Relaxed structures: FrIBrCl

In FrIBrCl, a fraction x of the I atoms was replaced by At. Every composition used one cell of 12 atoms with 3 of these sites, and the atoms and the lattice relaxed.

Fr3AtI2Br3Cl3 (Cm), relaxed in PBEsol:
{"group": "Cm", "cell": {"a": 17.331, "b": 6.435, "c": 8.552, "beta": 107.29}, "sites": [["At", "2a", 0.3262, 0, 0.8371], ["Br", "2a", 0.1331, 0, 0.4333], ["Br", "2a", 0.2996, 0.5, 0.1002], ["Br", "2a", 0.4705, 0, 0.765], ["Cl", "2a", 0.0242, 0.5, 0.2377], ["Cl", "2a", 0.1881, 0, 0.9061], ["Cl", "2a", 0.3578, 0.5, 0.5711], ["Fr", "2a", 0.1649, 0.5, 0.6664], ["Fr", "2a", 0.3323, 0, 0.3347], ["Fr", "2a", 0.4993, 0.5, 0.0006], ["I", "2a", 0.159, 0.5, 0.172], ["I", "2a", 0.4921, 0.5, 0.5023]]}

Fr3At2IBr3Cl3 (Cm), relaxed in PBEsol:
{"group": "Cm", "cell": {"a": 17.433, "b": 6.446, "c": 8.576, "beta": 107.45}, "sites": [["At", "2a", 0.3262, 0, 0.8387], ["At", "2a", 0.4924, 0.5, 0.5022], ["Br", "2a", 0.1362, 0, 0.4318], ["Br", "2a", 0.2987, 0.5, 0.1004], ["Br", "2a", 0.4695, 0, 0.7655], ["Cl", "2a", 0.0249, 0.5, 0.2374], ["Cl", "2a", 0.1886, 0, 0.9057], ["Cl", "2a", 0.3554, 0.5, 0.5724], ["Fr", "2a", 0.1654, 0.5, 0.6664], ["Fr", "2a", 0.3315, 0, 0.334], ["Fr", "2a", 0.4995, 0.5, 0.0013], ["I", "2a", 0.1587, 0.5, 0.1705]]}

FrAtBrCl (R3m), relaxed in r2SCAN:
{"group": "R3m", "cell": {"a": 6.617, "c": 13.026}, "sites": [["At", "3a", 0, 0, 0.5109], ["Br", "3a", 0, 0, 0.2983], ["Cl", "3a", 0, 0, 0.7146], ["Fr", "3a", 0, 0, 0.0027]]}

FrAtBrCl (R3m), relaxed in PBEsol:
{"group": "R3m", "cell": {"a": 6.452, "c": 12.847}, "sites": [["At", "3a", 0, 0, 0.4888], ["Br", "3a", 0, 0, 0.703], ["Cl", "3a", 0, 0, 0.2839], ["Fr", "3a", 0, 0, 0.9978]]}
